Relaxed point defects in OsRuSi3 (Pbcn)

Each is one defect in a periodic cell, named by the atoms that it adds and removes. Nearby atoms may have rearranged, and its site needn't be the most stable one. Unless it was free, the lattice is the bulk crystal's, which may come from another functional.

One interstitial Os atom (Os17Ru16Si48, charge +1, atomic moments summing to 0.9 μB), loosely relaxed in r2SCAN:
81
Lattice="0 8.9355 -5.5682 0 8.9355 5.5682 11.1425 0 0" pbc="T T T"
Si 2.033 8.334 -5.057
Si 7.048 8.022 -4.994
Os 2.76 10.619 -4.263
Ru 0 9.013 -4.176
Ru 5.571 9.621 -4.177
Os 8.382 10.616 -4.09
Si 4.102 8.013 -3.36
Si 9.11 8.334 -3.296
Si 0.837 7.041 -3.087
Si 4.747 11.558 -3.107
Si 6.373 6.311 -2.501
Si 10.24 10.589 -2.364
Si 3.555 5.006 -2.293
Si 1.991 9.493 -2.321
Si 3.685 14.021 -2.266
Si 9.635 5.332 -2.213
Si 7.051 9.815 -2.211
Si 9.651 14.297 -2.203
Os 2.832 2.767 -1.478
Os 2.738 7.245 -1.464
Os 2.865 11.743 -1.472
Ru 0.034 12.692 -1.469
Ru 5.538 4.093 -1.39
Ru 5.565 8.228 -1.394
Ru 0.014 8.596 -1.367
Ru 5.605 13.029 -1.396
Os 8.278 2.807 -1.313
Ru 11.109 3.757 -1.317
Os 8.389 7.25 -1.321
Os 8.312 11.702 -1.307
Si 1.492 5.362 -0.582
Si 4.098 9.837 -0.592
Si 1.509 14.268 -0.573
Si 7.456 5.087 -0.518
Si 9.119 9.451 -0.451
Si 7.588 13.941 -0.491
Si 0.903 1.654 -0.421
Si 4.735 6.29 -0.336
Si 0.862 10.779 -0.337
Si 4.771 15.246 -0.284
Si 6.395 2.622 0.322
Si 10.288 7.18 0.334
Si 6.397 11.558 0.331
Si 10.306 15.976 0.302
Si 3.63 3.881 0.445
Si 9.4 3.925 0.54
Si 1.992 8.39 0.469
Si 3.577 12.828 0.498
Si 7.028 8.011 0.586
Si 9.69 12.449 0.559
Os 2.845 6.116 1.327
Os 2.744 10.604 1.309
Os 2.856 15.049 1.321
Os 11.14 2.717 1.391
Ru 5.572 4.835 1.391
Ru 0.001 5.348 1.392
Ru 0 9.328 1.392
Ru 5.571 9.619 1.391
Ru 5.572 13.738 1.391
Ru 0.001 14.04 1.391
Os 8.299 6.116 1.457
Os 8.399 10.604 1.474
Os 8.286 15.05 1.462
Si 1.743 3.921 2.241
Si 4.117 8.009 2.198
Si 1.455 12.451 2.224
Si 7.514 3.881 2.337
Si 9.151 8.39 2.315
Si 7.567 12.828 2.285
Si 0.856 7.18 2.45
Si 4.745 11.558 2.452
Si 6.408 6.289 3.12
Si 10.282 10.78 3.12
Si 2.024 9.452 3.234
Si 7.042 9.84 3.375
Os 2.755 7.25 4.105
Os 8.406 7.244 4.247
Ru 5.579 8.228 4.178
Ru 11.131 8.596 4.15
Si 4.089 9.812 4.995
Si 9.154 9.493 5.103

One interstitial Os atom (Os17Ru16Si48, charge +5, atomic moments summing to 1 μB), loosely relaxed in r2SCAN:
81
Lattice="0 8.9355 -5.5682 0 8.9355 5.5682 11.1425 0 0" pbc="T T T"
Si 2.017 8.331 -5.059
Os 2.68 10.646 -4.273
Ru 0 9.191 -4.177
Ru 5.571 9.622 -4.177
Os 8.462 10.645 -4.081
Si 4.139 7.981 -3.356
Si 9.127 8.331 -3.293
Si 0.853 7.009 -3.06
Si 4.74 11.551 -3.103
Si 6.376 6.324 -2.502
Si 3.58 5.017 -2.315
Si 2.042 9.499 -2.271
Si 10.195 10.607 -2.25
Si 3.711 14.043 -2.266
Si 9.601 5.294 -2.206
Si 7.051 9.838 -2.217
Si 9.601 14.258 -2.172
Os 2.832 2.787 -1.493
Os 2.734 7.248 -1.463
Os 2.859 11.747 -1.468
Ru 0.034 12.682 -1.511
Ru 5.542 4.093 -1.393
Ru 5.569 8.239 -1.396
Ru 0.006 8.579 -1.415
Ru 5.601 13.028 -1.392
Os 8.283 2.812 -1.317
Ru 11.109 3.746 -1.274
Os 8.398 7.245 -1.317
Os 8.311 11.723 -1.293
Si 1.541 5.324 -0.613
Si 4.136 9.873 -0.585
Si 1.542 14.229 -0.579
Si 0.948 1.671 -0.535
Si 7.432 5.107 -0.518
Si 7.562 13.952 -0.469
Si 9.092 9.42 -0.417
Si 4.738 6.295 -0.342
Si 0.868 10.787 -0.311
Si 4.768 15.259 -0.283
Si 6.402 2.615 0.318
Si 10.309 7.152 0.319
Si 6.392 11.553 0.335
Si 10.29 15.945 0.275
Si 3.656 3.883 0.423
Si 9.345 3.936 0.505
Si 2.019 8.39 0.483
Si 3.591 12.832 0.497
Si 7.001 7.97 0.586
Si 9.661 12.485 0.577
Si 7.009 16.923 0.571
Os 2.812 6.096 1.322
Os 2.742 10.613 1.303
Os 2.842 15.066 1.317
Os 0 2.685 1.392
Ru 5.572 4.843 1.391
Ru 0 5.249 1.392
Ru 0 9.291 1.391
Ru 5.571 9.606 1.391
Ru 5.572 13.755 1.392
Ru 0.001 14.058 1.392
Os 8.332 6.096 1.461
Os 8.401 10.613 1.48
Os 8.301 15.067 1.467
Si 4.143 7.969 2.197
Si 1.484 12.487 2.206
Si 1.798 3.936 2.278
Si 9.124 8.39 2.301
Si 7.553 12.832 2.285
Si 7.487 3.883 2.36
Si 4.75 11.553 2.447
Si 0.834 7.152 2.465
Si 6.406 6.295 3.126
Si 10.275 10.788 3.094
Si 2.051 9.42 3.2
Si 7.004 9.876 3.368
Os 2.746 7.245 4.101
Os 8.41 7.247 4.246
Ru 5.574 8.239 4.179
Ru 11.137 8.579 4.198
Si 4.09 9.836 5.001
Si 9.101 9.499 5.053

One interstitial Os atom (Os17Ru16Si48, charge -1, atomic moments summing to 0.9 μB), loosely relaxed in r2SCAN:
81
Lattice="0 8.9355 -5.5682 0 8.9355 5.5682 11.1425 0 0" pbc="T T T"
Si 2.03 8.343 -5.065
Si 7.107 8.077 -4.985
Os 2.808 10.594 -4.264
Ru 0 9.006 -4.177
Ru 5.571 9.619 -4.177
Os 8.335 10.594 -4.09
Si 4.037 8.076 -3.368
Si 9.113 8.343 -3.288
Si 0.827 7.051 -3.121
Si 4.756 11.565 -3.12
Si 6.37 6.309 -2.517
Si 10.259 10.624 -2.362
Si 3.537 4.992 -2.279
Si 1.955 9.503 -2.341
Si 3.664 14.005 -2.254
Si 9.693 5.392 -2.211
Si 7.038 9.795 -2.202
Os 2.857 2.736 -1.486
Os 2.73 7.246 -1.467
Os 2.868 11.723 -1.475
Ru 11.132 3.773 -1.393
Ru 5.543 4.09 -1.391
Ru 5.555 8.212 -1.395
Ru 0.003 8.589 -1.365
Ru 0.011 12.709 -1.392
Ru 5.6 13.026 -1.395
Os 8.275 2.788 -1.31
Os 8.385 7.248 -1.319
Os 8.286 11.672 -1.299
Si 1.372 5.471 -0.594
Si 4.097 9.828 -0.596
Si 1.45 14.329 -0.575
Si 7.479 5.07 -0.532
Si 9.111 9.45 -0.459
Si 7.606 13.928 -0.505
Si 0.884 1.688 -0.424
Si 4.726 6.265 -0.35
Si 0.853 10.775 -0.333
Si 4.774 15.244 -0.269
Si 6.387 2.629 0.335
Si 6.396 11.555 0.34
Si 10.316 15.987 0.336
Si 3.605 3.881 0.443
Si 10.279 7.186 0.352
Si 2.008 8.393 0.47
Si 3.567 12.829 0.487
Si 9.4 3.89 0.556
Si 6.998 7.966 0.587
Si 9.668 12.46 0.56
Os 2.846 6.104 1.322
Os 2.744 10.598 1.305
Os 2.854 15.04 1.322
Os 0 2.712 1.392
Ru 5.572 4.826 1.391
Ru 0 5.36 1.392
Ru 0 9.311 1.391
Ru 5.571 9.603 1.392
Ru 5.571 13.723 1.392
Ru 0 14.031 1.391
Os 8.297 6.104 1.461
Os 8.399 10.598 1.478
Os 8.289 15.04 1.461
Si 1.743 3.889 2.227
Si 4.146 7.965 2.196
Si 1.476 12.46 2.223
Si 7.538 3.881 2.34
Si 9.136 8.393 2.313
Si 7.576 12.829 2.296
Si 0.864 7.186 2.431
Si 4.747 11.555 2.443
Si 6.418 6.264 3.133
Si 10.29 10.775 3.116
Si 2.033 9.45 3.241
Si 9.77 5.47 3.377
Si 7.046 9.829 3.379
Os 2.759 7.248 4.102
Ru 11.141 8.589 4.148
Os 8.413 7.246 4.25
Ru 5.588 8.212 4.178
Si 4.105 9.795 4.985
Si 9.189 9.503 5.124

One interstitial Os atom (Os17Ru16Si48, charge -3, atomic moments summing to 0.9 μB), loosely relaxed in r2SCAN:
81
Lattice="0 8.9355 -5.5682 0 8.9355 5.5682 11.1425 0 0" pbc="T T T"
Si 2.042 8.381 -5.099
Ru 0.044 9.261 -4.185
Ru 5.646 9.612 -4.156
Os 2.894 10.394 -4.189
Os 8.48 10.639 -4.097
Si 3.963 8.168 -3.354
Si 9.149 8.399 -3.295
Si 0.834 7.156 -3.19
Si 4.76 11.539 -3.083
Si 1.487 12.665 -2.986
Si 6.392 6.272 -2.415
Si 10.338 10.775 -2.448
Si 3.516 5.008 -2.257
Si 1.968 9.498 -2.262
Si 3.61 13.961 -2.298
Si 9.859 5.605 -2.204
Si 7.091 9.794 -2.21
Si 9.524 14.22 -2.127
Ru 11.089 3.75 -1.786
Os 2.894 2.7 -1.668
Os 2.683 7.239 -1.458
Ru 5.586 4.119 -1.377
Ru 5.558 8.213 -1.387
Ru 11.106 8.567 -1.403
Os 2.884 11.685 -1.422
Ru 5.57 13.04 -1.368
Os 8.294 2.776 -1.308
Os 8.388 7.302 -1.321
Os 8.298 11.744 -1.301
Ru 11.104 12.69 -1.272
Si 0.83 1.702 -0.597
Si 0.983 5.684 -0.634
Si 4.095 9.788 -0.577
Si 1.35 14.445 -0.601
Si 7.653 5.007 -0.486
Si 9.13 9.504 -0.485
Si 7.538 13.955 -0.453
Si 4.676 6.257 -0.327
Si 0.825 10.747 -0.283
Si 4.725 15.235 -0.287
Si 6.443 2.625 0.342
Si 6.397 11.568 0.329
Si 10.275 16.079 0.304
Os 1.405 3.638 0.409
Si 3.704 3.745 0.412
Si 10.236 7.137 0.398
Si 9.976 3.449 0.501
Si 2.023 8.355 0.52
Si 3.6 12.856 0.47
Si 6.982 7.994 0.586
Si 6.981 16.874 0.601
Si 9.62 12.517 0.669
Os 2.748 10.592 1.262
Ru 11.126 14.156 1.309
Os 2.834 15.055 1.309
Ru 5.544 4.794 1.421
Os 2.803 6.162 1.35
Ru 11.104 9.241 1.361
Ru 5.567 9.62 1.393
Ru 5.589 13.756 1.406
Os 8.219 6.182 1.5
Os 8.375 10.602 1.467
Os 8.301 15.074 1.481
Ru 10.988 5.308 1.618
Si 1.569 12.586 2.061
Si 4.145 7.943 2.183
Si 7.604 3.905 2.252
Si 9.085 8.388 2.32
Si 7.587 12.865 2.332
Si 4.778 11.598 2.41
Si 0.815 7.171 2.467
Si 10.265 10.731 3.033
Si 6.371 6.267 3.133
Si 2.039 9.439 3.199
Si 6.993 9.87 3.385
Os 2.728 7.249 4.1
Ru 5.555 8.219 4.179
Ru 11.103 8.605 4.157
Os 8.367 7.259 4.28
Si 4.087 9.824 4.969
Si 9.09 9.496 5.064

One interstitial Si atom (Os16Ru16Si49, charge +2), loosely relaxed in r2SCAN:
81
Lattice="0 8.9355 -5.5682 0 8.9355 5.5682 11.1425 0 0" pbc="T T T"
Si 1.961 8.383 -5.06
Si 7.135 8.183 -4.987
Os 2.633 10.683 -4.261
Ru 11.108 9.344 -4.177
Ru 5.519 9.657 -4.185
Os 8.389 10.512 -4.037
Si 4.079 8.018 -3.361
Si 9.131 8.341 -3.263
Si 0.77 7.073 -3.082
Si 4.708 11.585 -3.118
Si 6.341 6.353 -2.538
Si 3.516 5.027 -2.317
Si 1.985 9.503 -2.292
Si 10.201 10.641 -2.275
Si 9.495 5.253 -2.22
Si 7.036 9.824 -2.181
Si 3.686 14.079 -2.239
Si 9.566 14.26 -2.165
Os 2.772 2.79 -1.49
Os 2.688 7.257 -1.463
Os 2.82 11.74 -1.475
Ru 11.125 12.693 -1.461
Os 8.255 2.931 -1.425
Ru 5.488 4.11 -1.404
Ru 5.522 8.245 -1.406
Ru 11.11 8.581 -1.405
Ru 5.565 13.047 -1.391
Ru 11.088 3.746 -1.349
Os 8.358 7.257 -1.32
Os 8.287 11.755 -1.279
Si 4.038 0.909 -0.567
Si 0.827 1.685 -0.576
Si 7.41 5.118 -0.559
Si 1.441 5.356 -0.626
Si 4.083 9.871 -0.589
Si 1.396 14.35 -0.589
Si 9.061 9.436 -0.45
Si 7.541 13.983 -0.474
Si 4.7 6.286 -0.362
Si 0.821 10.775 -0.333
Si 4.739 15.319 -0.249
Si 6.422 2.619 0.272
Si 10.254 7.102 0.3
Si 6.349 11.559 0.312
Si 10.263 16.029 0.291
Si 3.6 3.895 0.42
Si 1.985 8.393 0.489
Si 3.519 12.865 0.481
Si 9.213 3.856 0.552
Si 6.985 7.983 0.581
Si 9.685 12.436 0.579
Os 2.773 6.109 1.323
Os 2.687 10.632 1.298
Os 2.78 15.097 1.312
Si 0.037 2.771 1.36
Ru 5.534 4.844 1.393
Ru 11.085 5.156 1.376
Ru 11.099 9.266 1.373
Ru 5.522 9.617 1.371
Os 8.356 10.598 1.441
Ru 5.514 13.771 1.383
Ru 11.094 14.097 1.382
Os 8.276 6.076 1.464
Os 8.265 15.118 1.453
Si 4.145 7.946 2.206
Si 1.418 12.505 2.198
Si 7.531 12.862 2.191
Si 7.471 3.839 2.341
Si 1.804 3.996 2.306
Si 9.073 8.377 2.277
Si 0.766 7.126 2.435
Si 4.698 11.571 2.432
Si 6.38 6.299 3.138
Si 10.222 10.779 3.071
Si 2.001 9.429 3.191
Si 6.985 9.927 3.358
Os 2.698 7.27 4.1
Os 8.375 7.267 4.229
Ru 5.542 8.264 4.183
Ru 11.083 8.581 4.167
Si 9.033 9.578 5.016

One interstitial Si atom (Os16Ru16Si49, charge +4), relaxed in r2SCAN:
81
Lattice="0 8.9355 -5.5682 0 8.9355 5.5682 11.1425 0 0" pbc="T T T"
Si 2.006 8.363 -5.054
Ru 0.001 9.322 -4.176
Ru 5.572 9.62 -4.177
Os 2.692 10.652 -4.25
Os 8.454 10.653 -4.103
Si 4.115 8 -3.352
Si 9.138 8.362 -3.3
Si 0.824 7.065 -3.081
Si 4.747 11.546 -3.096
Si 6.381 6.334 -2.524
Si 3.567 5.013 -2.308
Si 2.028 9.488 -2.278
Si 9.658 5.348 -2.202
Si 7.078 9.817 -2.22
Si 10.269 10.61 -2.238
Si 3.722 14.051 -2.249
Si 9.634 14.263 -2.165
Os 2.809 2.775 -1.48
Os 2.736 7.241 -1.458
Os 2.857 11.729 -1.465
Ru 0.02 12.673 -1.46
Ru 5.534 4.083 -1.394
Ru 5.573 8.233 -1.4
Ru 0.012 8.558 -1.393
Ru 5.609 13.019 -1.392
Os 8.285 2.793 -1.321
Ru 11.124 3.74 -1.33
Os 8.403 7.251 -1.325
Os 8.334 11.71 -1.305
Si 1.508 5.33 -0.62
Si 4.122 9.85 -0.582
Si 1.487 14.281 -0.584
Si 0.872 1.68 -0.541
Si 7.419 5.117 -0.536
Si 7.575 13.948 -0.477
Si 9.11 9.42 -0.422
Si 4.734 6.288 -0.345
Si 0.863 10.778 -0.303
Si 4.763 15.268 -0.262
Si 6.397 2.611 0.311
Si 10.317 7.107 0.327
Si 6.401 11.548 0.334
Si 10.32 16.001 0.295
Si 3.642 3.873 0.428
Si 9.299 3.946 0.494
Si 2.008 8.377 0.482
Si 3.579 12.838 0.493
Si 7.018 7.981 0.582
Si 9.66 12.5 0.583
Si 7.031 16.938 0.566
Os 2.815 6.091 1.326
Os 2.74 10.608 1.31
Os 2.826 15.073 1.321
Si 11.136 2.754 1.4
Ru 5.572 4.834 1.391
Ru 0.001 5.145 1.392
Ru 0 9.267 1.392
Ru 5.571 9.602 1.391
Ru 5.572 13.752 1.392
Ru 0.001 14.084 1.39
Os 8.329 6.091 1.457
Os 8.403 10.608 1.473
Os 8.317 15.074 1.462
Si 4.126 7.98 2.201
Si 1.484 12.501 2.2
Si 1.846 3.943 2.283
Si 9.135 8.377 2.302
Si 7.565 12.838 2.289
Si 7.503 3.874 2.355
Si 4.742 11.548 2.449
Si 0.826 7.107 2.458
Si 6.409 6.288 3.128
Si 10.281 10.778 3.086
Si 2.032 9.423 3.207
Si 7.017 9.854 3.365
Os 2.74 7.251 4.108
Os 8.408 7.24 4.241
Ru 5.57 8.233 4.183
Ru 11.132 8.56 4.177
Si 4.065 9.817 5.003
Si 9.115 9.489 5.059

One interstitial Si atom (Os16Ru16Si49, charge -2), relaxed in r2SCAN:
81
Lattice="0 8.9355 -5.5682 0 8.9355 5.5682 11.1425 0 0" pbc="T T T"
Si 2.042 8.378 -5.023
Ru 5.484 9.665 -4.337
Os 2.72 10.682 -4.311
Ru 11.117 9.299 -4.209
Os 8.389 10.6 -4.093
Si 4.702 7.395 -3.458
Si 4.79 11.684 -3.301
Si 0.803 7.119 -3.173
Si 9.104 8.383 -3.249
Si 3.998 9.41 -2.507
Si 10.276 10.79 -2.479
Si 6.393 6.302 -2.368
Si 1.702 9.594 -2.42
Si 3.48 5.088 -2.272
Si 9.734 5.459 -2.184
Si 6.947 9.806 -2.221
Si 3.519 13.907 -2.182
Si 9.635 14.27 -2.2
Os 2.682 7.395 -1.747
Os 2.817 2.779 -1.506
Os 2.874 11.615 -1.519
Ru 0.013 3.798 -1.403
Ru 5.524 4.197 -1.406
Ru 11.052 8.573 -1.422
Ru 0.012 12.711 -1.4
Ru 5.556 12.963 -1.402
Os 8.293 2.787 -1.304
Os 8.409 7.244 -1.282
Os 8.29 11.748 -1.315
Ru 5.558 8.283 -1.06
Si 1.526 5.506 -0.587
Si 1.249 14.54 -0.616
Si 7.554 5.027 -0.459
Si 9.097 9.501 -0.511
Si 7.536 13.954 -0.458
Si 0.811 1.843 -0.364
Si 4.481 10.243 -0.371
Si 4.727 15.15 -0.38
Si 0.852 10.766 -0.318
Si 4.558 6.343 -0.238
Si 6.393 2.659 0.255
Si 10.315 7.114 0.341
Si 10.262 16.063 0.342
Si 3.553 3.962 0.411
Si 2.139 8.296 0.402
Si 6.47 11.609 0.423
Si 3.546 12.818 0.462
Si 9.71 3.527 0.57
Si 9.665 12.469 0.579
Si 6.965 16.906 0.593
Si 7.147 8.108 0.673
Os 2.81 14.998 1.22
Os 2.744 10.599 1.298
Ru 5.613 13.662 1.349
Ru 5.573 4.809 1.396
Ru 11.127 5.175 1.396
Ru 0.049 9.263 1.378
Ru 11.107 14.1 1.378
Os 2.799 6.007 1.465
Os 8.312 6.146 1.492
Os 8.43 10.578 1.496
Os 8.307 15.086 1.49
Ru 5.605 9.645 1.552
Si 1.608 3.727 2.197
Si 4.066 7.982 2.166
Si 1.55 12.584 2.158
Si 7.577 3.892 2.271
Si 9.206 8.368 2.336
Si 7.608 12.884 2.334
Si 0.842 7.15 2.404
Si 4.731 11.603 2.494
Si 6.397 6.282 3.083
Si 10.337 10.781 3.094
Si 1.958 9.489 3.232
Si 7.073 9.794 3.437
Os 2.727 7.304 4.116
Ru 5.562 8.179 4.166
Ru 11.116 8.576 4.167
Os 8.396 7.244 4.262
Si 3.962 9.721 4.901
Si 9.125 9.486 5.081

One interstitial Si atom (Os16Ru16Si49, charge +3, atomic moments summing to 0.9 μB), relaxed in r2SCAN:
81
Lattice="0 8.9355 -5.5682 0 8.9355 5.5682 11.1425 0 0" pbc="T T T"
Si 1.964 8.374 -5.059
Si 7.023 8.052 -5.009
Os 2.623 10.674 -4.264
Ru 11.096 9.31 -4.188
Ru 5.521 9.632 -4.185
Os 8.402 10.652 -4.113
Si 4.074 8.006 -3.358
Si 9.094 8.372 -3.304
Si 0.776 7.086 -3.093
Si 4.698 11.559 -3.107
Si 6.345 6.351 -2.535
Si 3.519 5.028 -2.312
Si 1.992 9.507 -2.281
Si 10.236 10.647 -2.278
Si 3.679 14.068 -2.252
Si 9.628 5.371 -2.212
Si 7.041 9.831 -2.228
Si 9.576 14.262 -2.172
Os 2.772 2.791 -1.49
Os 2.691 7.254 -1.468
Os 2.82 11.751 -1.474
Ru 11.125 12.699 -1.453
Ru 5.49 4.105 -1.399
Ru 5.532 8.251 -1.405
Ru 11.114 8.584 -1.401
Ru 5.571 13.036 -1.403
Os 8.236 2.81 -1.328
Ru 11.071 3.755 -1.312
Os 8.365 7.274 -1.332
Os 8.296 11.74 -1.32
Si 0.834 1.679 -0.57
Si 7.392 5.128 -0.552
Si 1.462 5.346 -0.628
Si 4.093 9.883 -0.588
Si 1.421 14.329 -0.592
Si 7.534 13.968 -0.485
Si 4.695 6.299 -0.36
Si 9.076 9.452 -0.444
Si 0.82 10.793 -0.317
Si 4.724 15.287 -0.262
Si 6.346 2.624 0.302
Si 10.272 7.125 0.319
Si 6.366 11.568 0.326
Si 10.273 16.021 0.287
Si 3.592 3.887 0.424
Si 9.257 3.939 0.503
Si 1.971 8.394 0.474
Si 3.524 12.853 0.491
Si 6.993 8.008 0.577
Si 9.62 12.509 0.578
Si 0.011 2.757 1.336
Os 2.773 6.103 1.317
Os 2.695 10.62 1.3
Os 2.784 15.083 1.314
Ru 5.524 4.848 1.384
Ru 11.096 5.159 1.385
Os 8.282 6.097 1.447
Ru 11.098 9.283 1.382
Ru 5.528 9.619 1.382
Ru 5.529 13.762 1.383
Ru 11.099 14.107 1.375
Os 8.359 10.608 1.466
Os 8.272 15.079 1.457
Si 4.104 7.974 2.188
Si 1.436 12.517 2.195
Si 7.457 3.882 2.338
Si 1.793 3.972 2.294
Si 9.087 8.385 2.292
Si 7.53 12.85 2.28
Si 0.784 7.123 2.44
Si 4.694 11.566 2.442
Si 6.371 6.299 3.122
Si 10.231 10.798 3.077
Si 1.998 9.435 3.191
Si 6.964 9.882 3.359
Os 2.703 7.274 4.1
Os 8.37 7.256 4.234
Ru 5.53 8.247 4.176
Ru 11.093 8.572 4.158
Si 9.08 9.505 5.048
Si 4.004 9.812 5.001

One interstitial Si atom (Os16Ru16Si49, charge +1, atomic moments summing to 0.9 μB), relaxed in r2SCAN:
81
Lattice="0 8.9355 -5.5682 0 8.9355 5.5682 11.1425 0 0" pbc="T T T"
Si 1.97 8.38 -5.053
Si 7.128 8.173 -4.99
Os 2.641 10.676 -4.264
Ru 11.106 9.304 -4.182
Ru 5.525 9.654 -4.186
Os 8.399 10.513 -4.037
Si 4.09 8.002 -3.364
Si 9.126 8.343 -3.257
Si 0.775 7.095 -3.085
Si 4.718 11.59 -3.123
Si 6.342 6.35 -2.539
Si 3.509 5.025 -2.315
Si 1.995 9.5 -2.294
Si 10.188 10.627 -2.268
Si 9.504 5.262 -2.214
Si 7.025 9.835 -2.184
Si 3.664 14.074 -2.232
Si 9.563 14.25 -2.166
Os 2.77 2.791 -1.488
Os 2.691 7.261 -1.461
Os 2.843 11.728 -1.482
Ru 0.015 12.688 -1.549
Os 8.247 2.929 -1.429
Ru 5.483 4.111 -1.404
Ru 5.524 8.242 -1.407
Ru 11.115 8.588 -1.395
Ru 5.564 13.062 -1.392
Ru 11.081 3.747 -1.337
Os 8.356 7.257 -1.317
Os 8.274 11.755 -1.274
Si 7.403 5.116 -0.555
Si 1.433 5.365 -0.629
Si 4.09 9.87 -0.589
Si 1.333 14.384 -0.578
Si 0.824 1.698 -0.54
Si 9.058 9.439 -0.452
Si 7.553 13.982 -0.473
Si 4.699 6.285 -0.359
Si 0.833 10.783 -0.355
Si 4.732 15.303 -0.263
Si 6.422 2.618 0.268
Si 10.258 7.109 0.303
Si 6.35 11.564 0.313
Si 10.265 16.038 0.31
Si 3.602 3.896 0.418
Si 9.228 3.867 0.529
Si 1.982 8.392 0.487
Si 3.51 12.865 0.477
Si 6.994 7.994 0.585
Si 9.744 12.41 0.559
Os 2.778 6.109 1.322
Os 2.688 10.627 1.295
Os 2.78 15.088 1.311
Si 11.129 2.757 1.422
Ru 5.542 4.84 1.391
Ru 11.092 5.164 1.363
Ru 11.104 9.282 1.374
Ru 5.523 9.618 1.373
Os 8.358 10.594 1.44
Ru 5.512 13.767 1.385
Ru 11.086 14.118 1.433
Os 8.282 6.078 1.462
Os 8.26 15.122 1.457
Si 4.128 7.962 2.205
Si 1.401 12.496 2.2
Si 7.545 12.863 2.18
Si 7.482 3.838 2.333
Si 1.807 3.98 2.289
Si 9.087 8.378 2.281
Si 0.77 7.129 2.434
Si 4.693 11.57 2.435
Si 6.38 6.294 3.141
Si 10.224 10.781 3.08
Si 1.985 9.443 3.196
Si 6.997 9.913 3.356
Os 2.693 7.284 4.102
Os 8.375 7.271 4.228
Ru 5.54 8.26 4.181
Ru 11.076 8.587 4.164
Si 9.03 9.578 5.016
Si 4.017 9.823 4.999

One interstitial Si atom (Os16Ru16Si49, charge -1, atomic moments summing to 0.9 μB), loosely relaxed in r2SCAN:
81
Lattice="0 8.9355 -5.5682 0 8.9355 5.5682 11.1425 0 0" pbc="T T T"
Si 2.039 8.375 -5.025
Ru 5.474 9.646 -4.335
Os 2.716 10.68 -4.31
Ru 11.115 9.291 -4.204
Os 8.391 10.595 -4.093
Si 4.694 7.387 -3.476
Si 4.789 11.682 -3.301
Si 0.805 7.115 -3.168
Si 9.106 8.379 -3.244
Si 3.979 9.411 -2.513
Si 10.276 10.791 -2.479
Si 1.692 9.596 -2.417
Si 3.476 5.077 -2.266
Si 6.406 6.277 -2.33
Si 9.728 5.456 -2.186
Si 6.958 9.81 -2.223
Si 3.518 13.906 -2.183
Si 9.638 14.269 -2.201
Os 2.702 7.393 -1.744
Os 2.816 2.782 -1.502
Os 2.872 11.614 -1.518
Ru 0.012 3.799 -1.402
Ru 5.526 4.185 -1.398
Ru 11.049 8.566 -1.421
Ru 0.014 12.709 -1.398
Ru 5.554 12.962 -1.391
Os 8.297 2.788 -1.305
Os 8.393 7.251 -1.279
Os 8.292 11.747 -1.315
Ru 5.565 8.252 -1.106
Si 1.523 5.507 -0.583
Si 1.259 14.534 -0.62
Si 9.101 9.504 -0.505
Si 7.542 13.961 -0.47
Si 0.81 1.842 -0.36
Si 7.561 5.011 -0.443
Si 4.495 10.25 -0.387
Si 4.736 15.159 -0.397
Si 0.853 10.768 -0.314
Si 4.561 6.329 -0.238
Si 6.394 2.645 0.257
Si 10.312 7.114 0.343
Si 10.264 16.058 0.339
Si 3.549 3.959 0.418
Si 2.137 8.298 0.402
Si 6.465 11.624 0.43
Si 3.542 12.82 0.459
Si 9.717 3.522 0.572
Si 9.672 12.466 0.579
Si 6.995 16.938 0.575
Si 7.136 8.103 0.68
Os 2.809 14.993 1.235
Os 2.752 10.599 1.296
Ru 5.575 4.806 1.398
Ru 11.127 5.177 1.396
Ru 0.048 9.268 1.377
Ru 5.59 13.724 1.368
Ru 11.112 14.1 1.375
Os 2.802 6.008 1.464
Os 8.312 6.148 1.493
Ru 5.605 9.648 1.535
Os 8.425 10.589 1.495
Os 8.294 15.087 1.487
Si 1.605 3.726 2.196
Si 4.052 8 2.165
Si 1.541 12.57 2.162
Si 7.581 3.892 2.27
Si 9.206 8.372 2.335
Si 7.601 12.887 2.336
Si 0.843 7.15 2.406
Si 4.73 11.601 2.5
Si 6.397 6.292 3.076
Si 10.339 10.784 3.094
Si 1.957 9.491 3.231
Si 7.073 9.801 3.431
Os 2.731 7.304 4.119
Ru 5.562 8.191 4.158
Ru 11.118 8.576 4.169
Os 8.398 7.244 4.261
Si 3.958 9.719 4.902
Si 9.131 9.49 5.077
